Relaxed structures: amorphous Al0.5Zn0.5O0.91N0.23 on GaN

The learned potential PET-MAD made the insulator by melting and quenching. DFT then relaxed each cell, the stacks only partly.

A cell of the glass alone (Al32N14O59Zn32), relaxed in r2SCAN:
137
Lattice="12.0993 0.0371 -0.2319 0.0371 12.3161 0.0869 -0.2319 0.0869 11.9906" pbc="T T T"
O 7.485 0.472 0.102
O 3.338 5.58 0.101
N 7.67 3.296 0.15
O 1.801 3.496 0.217
O 0.361 0.873 0.425
Al 3.822 7.196 0.469
O 0.242 9.708 0.5
O 7.172 8.9 0.568
O 6.93 6.055 0.829
Al 8.539 9.885 1.028
Zn 8.494 1.933 1.148
Zn 6.29 4.289 1.119
O 2.537 8.225 1.072
O 11.845 7.052 1.159
N 4.888 12.312 1.287
Zn 11.233 0.9 1.47
O 4.756 3.304 1.465
Zn 3.029 4.226 1.536
Zn 9.857 6.486 1.56
Al 6.559 7.626 1.594
Al 11.673 8.748 1.559
Al 6.689 12.23 1.604
O 9.904 8.971 1.72
O 4.852 7.223 1.947
Al 4.853 1.691 2.034
O 7.682 10.949 2.218
N 9.676 1.064 2.423
Zn 3.599 11.686 2.582
O 6.554 1.41 2.695
Zn 2.226 8.116 2.935
O 3.561 1.304 3.128
O 3.063 5.282 3.132
O 7.173 8.031 3.215
O 0.449 8.907 3.31
Al 4.405 6.397 3.44
Zn 9.306 11.679 3.373
N 9.491 6.393 3.464
O 2.77 10.351 3.526
Zn 9.295 8.393 3.61
Zn 9.95 2.317 3.882
Zn 7.599 6.19 3.905
O 11.35 3.89 4.072
O 5.798 5.557 4.154
Al 1.145 10.243 4.243
O 3.511 7.631 4.332
Zn 7.088 9.908 4.297
Al 6.792 1.918 4.449
Al 10.734 5.495 4.42
N 9.049 10.137 4.441
O 0.149 11.616 4.392
Al 3.594 1.906 4.744
Zn 4.074 9.397 4.738
O 5.219 2.818 4.845
O 8.284 2.874 4.824
O 2.035 2.779 4.899
Zn 2.613 4.686 4.865
O 11.162 1.618 5.249
O 6.756 0.502 5.385
Al 0.309 2.825 5.36
O 0.061 6.21 5.504
N 5.574 10.162 5.511
Al 5.545 4.48 5.611
O 3.781 0.428 5.721
Al 11.803 12.335 5.683
O 1.486 9.442 5.784
Al 5.473 11.921 6.089
O 9.988 5.15 6.196
Zn 0.024 8.128 6.153
Al 9.459 9.93 6.179
N 3.861 4.966 6.295
O 10.151 8.25 6.32
Al 8.571 3.78 6.379
O 10.79 11.168 6.648
N 7.024 4.612 6.653
Al 11.849 5.252 6.732
O 0.97 0.573 6.854
O 0.481 3.673 6.94
Zn 4.046 6.801 6.861
Al 2.694 0.371 7.15
Zn 6.179 9.024 7.085
O 8.025 9.908 7.202
Al 9.865 6.801 7.284
O 5.892 7.134 7.353
Al 1.992 9.501 7.507
O 2.882 8.002 7.746
O 9.192 2.782 7.772
Zn 3.218 4.043 7.796
O 2.937 1.988 7.899
O 11.486 6.417 7.936
O 5.329 12.079 7.852
Al 6.94 5.859 7.986
O 0.323 9.165 8.04
Al 11.444 10.601 8.237
N 2.728 11.071 8.19
Zn 0.992 2.183 8.282
O 8.556 6.572 8.348
Zn 8.57 1.148 8.43
O 5.227 9.392 8.827
Al 4.414 10.877 8.812
Al 8.257 10.271 8.894
O 9.98 10.29 9.065
Zn 10.512 2.895 9.154
Al 5.979 0.415 9.277
N 7.702 12.024 9.354
O 5.612 2.091 9.499
Zn 0.402 7.595 9.454
O 2.842 4.187 9.634
O 6.499 5.138 9.59
Zn 3.583 8.116 9.556
Zn 3.646 2.321 9.816
O 0.072 11.446 9.787
N 0.096 2.348 9.938
O 7.843 8.94 9.934
Zn 1.935 11.806 9.957
Zn 8.966 7.404 10.216
O 1.807 8.592 10.328
O 4.914 11.713 10.335
Zn 11.347 0.647 10.373
O 9.527 1.311 10.404
Zn 6.648 3.345 10.395
O 10.923 8.036 10.384
Zn 6.109 8.941 10.671
O 0.555 5.886 10.767
N 2.647 1.094 10.891
Zn 5.77 6.246 10.877
Zn 10.689 9.929 10.888
Al 1.953 4.874 11.011
Al 8.472 12.342 11.027
N 4.668 7.744 11.078
Al 1.187 2.052 11.474
Al 11.367 6.661 11.46
N 9.601 6.169 11.641
O 2.657 10.806 11.691
Al 3.792 12.126 11.686
Zn 8.565 4.754 11.829
O 9.179 10.926 11.796
Al 1.64 9.425 11.857

A cell of the glass alone (Al32N14O59Zn32), relaxed in r2SCAN:
137
Lattice="11.8754 -0.214 0.064 -0.214 12.2994 0.1624 0.064 0.1624 12.3528" pbc="T T T"
Al 2.409 2.032 0.225
O 6.798 3.149 0.159
Al 10.3 10.477 0.21
O 0.947 3.037 0.267
O -0.049 11.481 0.529
O 5.464 0.869 0.559
Al 11.116 2.488 0.705
O 10.294 8.746 0.669
O 10.511 4.16 0.787
O 8.757 11.08 0.813
Zn 1.093 4.804 0.904
O 7.834 5.662 0.865
N 1.311 6.675 0.905
Zn 11.405 7.113 0.922
N 3.11 10.672 1.062
N 4.403 7.225 1.382
O 2.025 0.944 1.562
Zn 4.015 9.11 1.588
Zn 4.093 4.093 1.695
Al 9.279 5.069 1.716
Al 0.315 0.114 1.879
Al 6.979 3.256 2.03
Al 2.753 6.635 2.007
O 11.203 1.44 2.128
Zn 6.047 6.331 2.091
Al 5.854 0.587 2.211
O 10.164 6.415 2.378
Al 2.681 11.851 2.433
O 5.755 4.441 2.467
O 2.589 4.908 2.511
Zn 9.936 8.388 2.625
O 8.548 3.816 2.704
O 6.453 11.338 2.681
Zn 8.451 10.885 2.84
O 10.606 11.244 2.937
O 4.378 -0.002 3.106
N 6.78 1.814 3.139
O 1.195 11.451 3.296
O -0.078 8.848 3.436
O 2.755 7.457 3.624
O 8.412 8.956 3.598
O 4.458 9.531 3.562
Zn 10.44 0.915 3.868
O 6.027 7.236 3.868
Al 11.678 10.33 3.983
Al 5.228 10.994 3.951
Zn 10.552 6 4.345
Al 4.423 7.953 4.263
Zn 7.749 3.345 4.423
Zn 2.007 5.189 4.393
Al 1.094 7.868 4.357
O 8.642 12.146 4.4
Al 7.344 0.667 4.528
Al 7.639 7.684 4.51
N 0.437 6.192 4.805
O 8.741 6.252 4.783
O 6.053 11.654 5.348
Zn 5.034 4.175 5.395
O 11.045 10.555 5.579
N 3.294 4.614 5.681
O 10.764 1.196 5.802
O 7.731 1.743 5.829
N 6.841 4.322 5.796
O 4.253 8.217 5.977
N 1.403 8.607 6.002
Zn 9.589 11.671 6.179
Al 7.801 5.787 6.268
O 7.294 7.531 6.274
Zn 2.057 3.6 6.575
Al 2.968 9.172 6.723
Zn 0.188 9.848 6.748
Al 6.746 2.754 6.846
Zn 0.77 6.845 6.754
O 3.336 10.887 6.751
O 5.027 2.466 6.94
Zn 6.73 11.26 7.136
Zn 5.745 8.099 7.207
Al 11.056 1.854 7.374
O 0.462 3.315 7.396
Zn 3.722 5.326 7.57
N 8.567 11.178 7.749
O 8.453 5.392 7.833
Al 3.95 11.98 7.892
O 1.825 5.672 7.982
O 11.189 5.978 8.067
O 5.817 0.122 8.181
O 5.975 9.712 8.278
O 4.946 6.694 8.361
O 3.307 1.092 8.469
O 7.216 2.873 8.491
O 9.958 2.862 8.492
Al 0.349 4.838 8.452
O 2.803 8.706 8.497
Al 4.562 2.451 8.621
Zn 8.412 9.538 8.611
O 0.336 10.239 8.568
Zn 9.634 6.744 8.685
Al 8.543 3.928 8.814
Zn 9.286 0.148 8.934
N 11.227 0.706 8.929
O 3.808 3.943 9.02
Al 3.768 7.513 9.38
Al 1.87 9.938 9.491
O 3.535 11.017 9.514
N 8.515 7.977 9.638
Al 11.51 11.311 9.678
Al 6.454 0.558 9.778
Zn 6.753 7.133 9.777
Al 5.177 10.093 9.813
Al 2.843 0.277 9.949
Al 11.02 2.304 9.935
O -0.015 4.094 10.013
O 5.418 1.941 10.198
O 1.243 11.604 10.346
O 8.104 0.795 10.367
O 4.91 8.46 10.419
N 8.677 4.371 10.615
O 3.096 6.472 10.637
Zn 3.605 4.596 10.776
O 10.347 10.496 10.768
Zn 9.921 8.352 11.006
O 1.689 9.14 11.02
N 5.879 11.313 10.983
Zn 10.482 5.029 11.109
O 6.037 5.876 11.069
Zn 8.531 2.481 11.219
O 11.168 6.827 11.258
Zn 1.389 7.287 11.344
O 3.115 1.069 11.401
O 10.44 1.994 11.588
Al 7.37 4.981 11.761
Al 5.304 2.438 11.902
Zn 4.689 7.092 11.892
Zn 7.455 11.384 11.996
Zn 1.587 10.602 12.312
Zn 4.479 11.658 12.301
N 3.85 3.462 12.355

A cell of the glass alone (Al32N14O59Zn32), relaxed in r2SCAN:
137
Lattice="12.4 -0.033 -0.0559 -0.033 11.8801 0.1523 -0.0559 0.1523 12.3501" pbc="T T T"
O 0.276 10.199 0.143
O 7.566 10.427 0.211
Al 5.84 10.98 0.157
Al 4.509 1.813 0.26
Al 11.725 2.25 0.33
O 5.088 7.925 0.314
Zn 7.647 1.727 0.362
Zn 6.899 7.13 0.619
Al 11.161 10.811 0.653
O 3.158 0.786 0.801
Al 4.371 6.334 0.773
O 10.155 5.582 0.941
O 8.684 7.946 0.876
O 11.351 0.622 0.953
Zn 12.01 6.014 0.995
Zn 9.351 3.896 1.09
Zn 1.703 8.897 1.066
O 5.859 5.759 1.446
O 4.808 2.94 1.542
O 0.221 7.693 1.541
Al 8.546 9.549 1.521
O 5.205 10.711 1.742
N 7.925 2.899 1.78
O 2.089 3.644 1.955
Zn 6.443 4.111 1.956
O 3.173 6.666 2.032
O 11.824 2.742 2.11
N 10.244 10.081 2.095
Zn 3.288 11.4 2.406
Zn 11.386 8.581 2.497
Al 11.662 0.981 2.715
Al 3.532 2.892 2.731
N 2.505 9.641 2.699
Al 0.665 3.673 3.007
O 7.553 9.515 2.992
Al 5.813 9.82 3.098
Al 3.36 8.121 3.163
Al 2.528 5.65 3.329
O 0.752 5.357 3.459
O 5.066 8.284 3.504
N 0.578 0.099 3.58
N 3.468 1.274 3.631
Zn 7.598 2.544 3.671
Zn 0.967 10.122 3.748
O 10.275 0.909 3.818
O 3.663 4.347 3.825
Zn 10.105 10.809 3.897
O 6.505 4.317 4.177
O 12.21 8.491 4.295
Al 1.79 1.138 4.418
O 2.546 7.095 4.395
O 0.967 2.82 4.498
O 5.431 10.855 4.461
Al 4.904 0.675 4.588
Zn 8.301 8.705 4.67
O 6.454 1.468 4.824
O 9.054 3.261 4.803
Al 4.983 4.427 5.013
Zn 0.397 6.548 5.041
Al 10.043 1.947 5.221
O 7.599 7.103 5.295
Zn 5.738 7.58 5.257
N 9.782 9.644 5.413
Zn 7.916 4.724 5.484
Al 11.193 8.491 5.764
O 4.792 5.951 5.918
O 1.757 1.276 6.229
Zn 3.253 7.519 6.212
Al 5.235 10.448 6.206
Al 0.74 2.733 6.289
N 11.271 6.692 6.319
O 4.172 11.909 6.311
O 11.419 2.283 6.359
O 4.718 3.374 6.399
O 9.335 0.908 6.549
Zn 7.358 0.971 6.481
N 4.663 8.773 6.504
Zn 9.943 10.862 6.807
O 1.813 6.539 6.935
O 6.686 11.049 7.008
O 12.172 9.185 7.077
Al 2.849 0.369 7.275
Zn 7.832 6.928 7.281
N 8.278 5.044 7.373
Zn 10.169 5.514 7.382
O 1.137 3.808 7.547
Zn 5.193 1.992 7.628
Zn 4.751 4.948 7.551
Al 10.705 1.339 7.716
Zn 0.174 7.42 7.755
O 11.364 11.622 7.915
O 7.045 2.32 8.042
O 1.947 10.913 8.04
Al 1.675 5.311 8.17
Zn 5.219 8.224 8.222
Al 0.293 10.492 8.202
Zn 7.512 10.043 8.428
N 7.264 8.22 8.484
N 3.751 1.256 8.624
Al 7.36 4.063 8.663
O 3.219 4.864 8.964
O 10.24 2.073 9.159
O 5.791 4.843 9.204
O 0.731 6.359 9.333
Zn 3.269 2.928 9.366
Zn 8.184 1.525 9.539
O 10.769 4.889 9.462
O 8.172 11.363 9.566
O 0.141 9.797 9.814
N 4.81 7.502 9.939
O 8.232 3.574 10.079
Al 4.398 5.717 10.133
Zn 6.891 7.254 10.08
Zn 3.891 11.774 10.098
Al 9.972 3.489 10.179
Al 11.812 5.905 10.405
Zn 11.137 9.094 10.83
O 2.036 11.803 10.906
O 10.749 7.25 11.057
Al 1.302 10.216 11.082
O 4.864 10.458 11.113
Al 4.234 8.742 11.232
O 3.362 2.555 11.291
Zn 1.995 6.918 11.32
Al 8.579 11.269 11.257
O 8.639 1.076 11.431
O 7.851 6.41 11.432
N 2.391 8.803 11.535
O 10.081 10.471 11.629
N 3.471 5.593 11.733
Al 2.081 1.318 11.784
O 0.49 5.531 11.836
O 10.468 3.328 11.877
O 0.809 2.469 11.963
O 5.822 1.019 12.105
Al 9.359 6.873 12.169
Zn 2.142 4.21 12.264

A cell of the glass alone (Al32N14O59Zn32), relaxed in r2SCAN:
137
Lattice="12.1258 -0.1964 -0.0147 -0.1964 12.4192 0.0753 -0.0147 0.0753 12.1921" pbc="T T T"
O 2.298 6.398 0.181
Al 3.101 10.199 0.262
Al 5.499 12.115 0.27
O 11.211 3.213 0.486
O 9.005 12.057 0.493
Zn 8.169 6.958 0.607
O 2.078 1.303 0.707
Al 10.582 4.902 0.658
Al 10.793 12.206 0.664
N 8.764 5.127 0.942
Al 7.582 3.713 0.964
O 4.935 5.347 0.997
O 3.947 11.683 1.019
O 5.447 8.36 1.12
N 11.591 10.532 1.051
O 8.581 2.288 1.274
Zn 0.669 2.351 1.423
Al 8.276 0.609 1.542
Al 4.493 3.543 1.471
Zn 10.372 9.217 1.502
O 6.568 0.255 1.62
O 2.272 9.463 1.62
Al 3.085 0.491 1.909
Al 2.579 6.014 1.882
Al 5.322 6.81 1.891
Zn 6.01 10.029 1.942
O 11.339 0.846 1.964
O 6.204 3.307 2.035
N 9.19 7.938 1.99
Zn 10.262 2.522 2.119
O 2.856 4.28 2.178
O 11.078 5.265 2.319
Al 0.915 10.407 2.275
N 3.932 1.961 2.642
Zn 9.243 6.014 2.77
O 3.835 6.91 2.776
O 1.367 6.774 2.91
O 6.737 6.84 2.898
Zn 5.767 1.586 3.021
Zn 7.898 8.687 3.116
N 1.742 11.91 3.063
O 8.727 0.253 3.193
Zn 2.493 8.442 3.372
Zn 0.328 0.423 3.5
O 1.075 2.435 3.483
Al 2.759 3.055 3.504
Al -0.045 6.091 3.593
N 6.719 10.077 3.702
O 0.716 9.529 3.848
O 10.421 2.57 4.054
Al 7.296 11.732 4.206
O 8.431 5.309 4.436
Al 6.885 6.106 4.475
O 6.314 0.556 4.594
Al 9.581 0.927 4.636
Al 12.062 2.838 4.703
O 0.311 4.74 4.663
Zn 1.972 11.037 4.726
O 5.333 5.326 4.776
Zn 4.181 6.811 4.758
O 11.211 6.869 4.802
O 11.172 0.163 4.894
Zn 5.591 9.105 4.943
O 3.091 3.708 5.13
Zn 9.12 3.731 5.132
N 3.702 8.611 5.066
Zn 0.016 8.634 5.423
O 8.455 2.006 5.534
O 6.808 7.543 5.508
O 8.472 11.79 5.548
Al 4.645 4.141 5.869
Al 6.786 1.613 5.951
O 5.809 2.968 6.226
Zn 11.46 5.595 6.191
Zn 10.471 11.261 6.22
O 0.275 2.713 6.39
Zn 1.756 4.315 6.361
O 2.044 10.487 6.493
Al 2.841 8.883 6.67
O 11.171 9.553 6.738
O 10.15 4.136 6.896
O 1.39 7.893 6.888
Zn 7.375 7.163 7.228
Al 7.978 11.795 7.263
O 7.002 0.68 7.438
O 4.251 4.975 7.381
N 0.587 5.177 7.604
O 7.101 10.366 7.554
Al 11.672 3.402 7.756
Zn 8.653 4.569 7.808
Zn 0.621 10.584 7.757
Zn 10.093 8.422 7.911
O 9.632 11.925 7.855
O 3.799 8.468 8.121
Al 0.857 6.854 8.236
N 7.133 5.383 8.307
Al 5.507 4.481 8.602
N 8.4 8.041 8.628
Zn 3.73 6.561 8.652
O 11.456 7.37 8.737
Zn 6.057 0.916 9.019
Al 7.504 9.602 9.035
O 3.41 11.114 9.135
Zn -0.017 0.999 9.253
N 11.4 2.548 9.293
O 5.515 2.846 9.261
Zn 10.322 11.144 9.449
N 0.214 11.491 9.394
Al 4.18 9.606 9.452
Zn 7.578 6.666 9.749
O 1.96 6.764 9.69
O 4.817 5.564 9.837
O 5.932 9.362 9.84
O 2.477 1.224 10.004
Al 2.129 11.929 9.974
O 8.59 10.595 10.089
Zn 11.504 7.266 10.608
N 6.279 0.736 10.946
Al 5.733 2.554 10.988
Al 11.712 2.548 11.068
Zn 1.235 5.284 11.228
Al 2.271 7.819 11.205
O 0.708 8.642 11.242
N 3.733 8.982 11.204
Zn 7.706 11.88 11.168
O 11.568 0.801 11.424
Al 2.595 2.191 11.424
O 1.296 3.403 11.351
O 6.801 7.31 11.415
Zn 0.209 10.489 11.406
Zn 5.701 5.508 11.466
O 11.448 5.647 11.498
O 6.786 3.815 11.566
Al 5.653 8.85 11.581
O 1.972 11.245 11.567
O 4.217 2.84 11.951
O 6.198 10.562 12.225

A cell of the glass alone (Al32N14O59Zn32), relaxed in r2SCAN:
137
Lattice="11.9894 0.2286 -0.1515 0.2286 12.0665 -0.0036 -0.1515 -0.0036 12.2301" pbc="T T T"
Al 8.843 4.9 -0.108
Zn 9.598 7.916 -0.039
Zn 2.316 8.609 -0.03
Zn 8.669 2.101 0.099
O 12.188 11.741 0.264
N 10.801 9.228 0.378
Zn 3.19 3.39 0.495
O 3.19 0.331 0.612
Al 4.597 11.106 0.718
O 3.865 9.507 0.781
O 8.451 0.419 0.944
N 10.504 2.62 0.851
O 1.251 7.035 1.149
Al 4.569 7.934 1.14
O 8.746 4.709 1.636
O 6.257 8.154 1.651
Al 11.972 8.336 1.661
Zn 10.244 0.991 1.796
Zn 9.781 10.012 1.844
Zn 7.85 6.774 1.909
O 3.029 4.827 2.075
Al 0.468 11.106 2.07
N 5.831 11.253 2.068
O 4.064 2.427 2.223
Al 10.029 3.722 2.242
Al 7.57 11.899 2.154
Zn 2.678 1.056 2.298
Al 2.391 6.412 2.408
O 0.912 9.453 2.475
O 3.726 7.501 2.641
O 10.817 7.565 2.65
Al 6.44 9.598 2.695
O 8.144 10.238 2.724
O 10.836 11.465 2.751
Zn 5.181 0.927 3.007
O 1.587 12.043 2.97
Al 3.916 3.868 3.25
O 7.116 1.162 3.324
N 11.185 4.58 3.379
O 9.567 2.521 3.547
Zn 1.089 4.247 3.812
Al 10.42 6.298 3.781
N 8.49 6.636 3.757
O 1.451 6.214 3.867
O 5.301 4.454 4.091
Zn 1.76 10.416 4.074
O 5.966 9.041 4.305
O 2.661 3.354 4.432
Zn 7.722 5.066 4.392
Zn 3.91 8.35 4.367
O 3.971 0.787 4.472
Al 8.137 1.968 4.488
Al 10.961 3.112 4.568
Zn 8.428 8.251 4.821
Zn 10.522 11.273 4.817
O 0.257 1.817 4.994
N 3.189 9.934 5.233
O 10.048 9.345 5.281
O 8.972 0.708 5.433
Al 3.237 2.065 5.513
N 7.514 3.491 5.462
O 10.765 6.556 5.55
Al 1.659 6.652 5.543
O 0.402 11.087 5.553
Al 3.896 11.554 5.649
Al 5.715 3.994 5.723
O 3.385 6.847 5.654
O 0.833 8.131 5.981
Al 5.952 9.418 6.006
O 10.596 3.83 6.064
Al 11.125 8.194 6.143
Al 0.675 0.62 6.156
O 4.574 2.839 6.385
O 5.45 11.073 6.42
O 7.635 9.078 6.542
N 2.501 0.68 6.573
Zn 1.76 9.734 6.565
O 1.047 5.479 6.698
Zn 8.855 3.726 6.928
Al 11.328 5.187 6.862
O 5.622 5.384 6.89
Al 4.386 6.687 7.044
O 5.237 8.21 7.086
Al 8.847 0.717 7.199
Zn 9.313 9.711 7.267
O 10.075 11.39 7.535
O 7.19 0.597 7.798
O 0.029 0.734 7.827
O 9.854 5.396 7.995
N 10.628 8.368 7.964
Al 5.98 11.745 7.992
N 9.276 2.249 8.14
Zn 4.518 2.666 8.316
Zn 6.698 8.519 8.348
O 1.034 10.119 8.297
Al 11.633 11.501 8.348
Al 2.624 0.871 8.439
Zn 9.258 7.138 8.385
Zn 11.118 2.518 8.547
Zn 1.751 5.493 8.52
O 4.467 0.675 8.635
O 0.146 4.037 8.582
O 3.546 6.323 8.581
Zn 6.248 5.282 8.678
O 2.648 2.634 8.786
Zn 7.597 2.272 8.898
O 6.285 10.301 8.954
O 7.479 6.906 9.114
O 6.09 3.332 9.216
Zn 0.044 8.19 9.485
Zn 11.027 5.325 9.653
O 3.609 9.343 9.712
Al 2.097 10.236 9.771
O 0.652 6.328 10.013
O 11.193 11.432 10.033
N 2.357 12.057 9.976
Zn 1.486 3.197 10.13
Zn 3.898 7.364 10.189
Al 5.188 9.916 10.281
O 11.716 2.327 10.45
O 5.8 5.49 10.657
O 5.772 8.301 10.739
Al 6.814 6.932 10.833
N 0.978 9.229 10.888
Zn 0.534 0.408 11.014
Zn 3.692 0.815 11.012
Al 5.846 3.733 10.968
O 10.302 4.746 11.348
Al 11.545 10.4 11.414
O 5.178 11.264 11.352
O 4.474 2.809 11.49
O 7.552 3.567 11.557
Al 11.469 3.403 11.831
Zn 1.355 5.798 11.806
N 1.269 3.862 11.961
N 8.109 6.674 12.085
O 3.511 7.026 12.072

A cell of the glass alone (Al32N14O59Zn32), relaxed in r2SCAN:
137
Lattice="11.6912 0.0553 -0.1464 0.0553 12.4527 -0.1369 -0.1464 -0.1369 12.1767" pbc="T T T"
Zn 7.85 0.502 -0.09
Zn 10.317 3.836 0.028
O 9.765 8.88 0.137
O 3.999 11.209 0.136
N 3.046 2.888 0.172
N 2.98 6.245 0.288
N 6.41 9.1 0.262
Zn 1.419 1.953 0.35
Zn 4.729 5.74 0.372
O 0.562 7.676 0.418
O 10.384 5.638 0.543
Al 10.544 1.251 0.555
Al 7.299 7.506 0.735
Zn 9.522 10.727 0.816
Zn 7.836 2.839 1.036
N 6.456 5.903 0.982
Al 11.103 8.639 1.231
Al 6.715 10.845 1.327
O 0.32 0.552 1.455
O 9.599 2.399 1.467
Al 0.804 11.315 1.46
Zn 2.028 6.985 1.678
O 6.138 2.988 1.837
Al 3.922 11.733 1.832
N 7.359 0.305 1.863
Zn 3.891 2.904 1.903
O 11.223 10.305 1.867
O 4.366 0.933 2.13
O 8.315 7.522 2.207
O 8.205 10.301 2.215
Zn 9.763 6.16 2.341
Zn 6.491 4.969 2.515
O 5.327 10.852 2.51
N 2.278 11.358 2.503
Al 6.028 1.34 2.557
O 11.004 7.673 2.674
Zn 8.618 0.135 3.291
Al 8.209 8.892 3.299
Zn 1.676 0.638 3.543
O 1.939 7.311 3.482
O 4.012 3.573 3.741
O 9.657 4.726 3.656
Zn 11.324 3.817 3.934
O 6.607 8.839 4.018
N 0.83 2.205 4.06
Al 0.426 7.926 4.116
Al 5.291 9.985 4.078
Al 2.262 10.429 4.13
O 6.085 1.636 4.288
O 6.789 4.499 4.257
O 3.658 9.357 4.252
Zn 10.691 10.657 4.329
O 0.707 9.646 4.463
Al 5.521 3.298 4.623
O 9.432 9.086 4.591
N 9.828 12.368 4.65
Zn 2.256 3.507 4.673
Zn 3.41 7.401 4.676
Al 8.412 4.869 4.898
Zn 11.091 1.355 4.956
O 0.914 4.906 4.982
O 2.382 11.897 5.069
O 8.487 6.579 5.397
O 5.025 6.805 5.526
O 11.445 7.311 5.454
O 5.465 10.99 5.511
Zn 6.768 7.57 5.565
Zn 5.94 0.375 5.847
Al 9.753 7.781 5.751
O 8.478 3.721 6.229
Al 0.872 6.004 6.34
O 5.548 3.248 6.404
Zn 8.852 12.355 6.409
O 11.254 2.564 6.519
O 2.529 6.643 6.518
O 2.599 3.205 6.617
Al 2.984 12.234 6.623
O 4.301 0.856 6.922
Al 7.223 2.764 7.025
O 7.285 8.888 6.982
Zn 5.606 9.758 6.96
Al 4.201 6.852 7.09
N 7.272 0.94 7.164
Al 1.166 2.47 7.327
Al 4.104 2.576 7.258
Zn 10.125 3.956 7.467
O 9.794 8.129 7.518
O 1.78 0.855 7.649
O 4.386 8.495 7.638
O 9.199 11.068 7.84
N -0.071 5.539 7.917
O 2.644 10.987 7.861
Al 8.583 9.414 8.016
O 5.177 5.773 8.175
Zn 7.041 5.363 8.35
O 8.849 5.571 8.401
Al 10.22 6.629 8.45
O 7.143 3.332 8.711
Zn 6.351 0.835 8.875
O 4.067 3.097 8.914
Zn 3.544 9.548 8.93
Al 1.819 12.209 8.879
O 0.944 3.047 9.041
O 9.884 2.706 9.068
Al 1.022 4.84 9.22
Al 4.281 4.782 9.326
O 2.668 5.518 9.441
O 0.191 0.271 9.651
Al 11.386 2.096 9.73
O 5.283 10.454 9.731
Zn 8.868 11.579 9.709
Al 8.322 2.647 9.844
N 8.216 9.529 9.868
O 7.92 0.932 10.183
O 10.375 7.205 10.151
O 2.815 11.883 10.291
O 5.122 0.915 10.353
N 2.977 8.859 10.702
Zn 4.155 2.495 10.849
O 5.154 4.605 10.828
Zn 2.489 7.036 10.789
Al 8.977 8.127 10.807
Al 6.644 9.869 10.754
Zn 11.273 11.748 10.807
Al 4.724 11.801 10.807
O 0.504 5.126 10.893
O 7.816 6.91 11.29
Al 2.458 10.479 11.338
O 8.196 3.499 11.405
Zn 7.041 5.068 11.419
N 11.259 2.235 11.528
Al 11.194 6.378 11.535
O 6.414 11.396 11.743
Zn 4.507 8.696 11.833
N 9.645 12.042 11.77
Zn 2.055 4.421 11.974
O 0.863 10.652 11.951
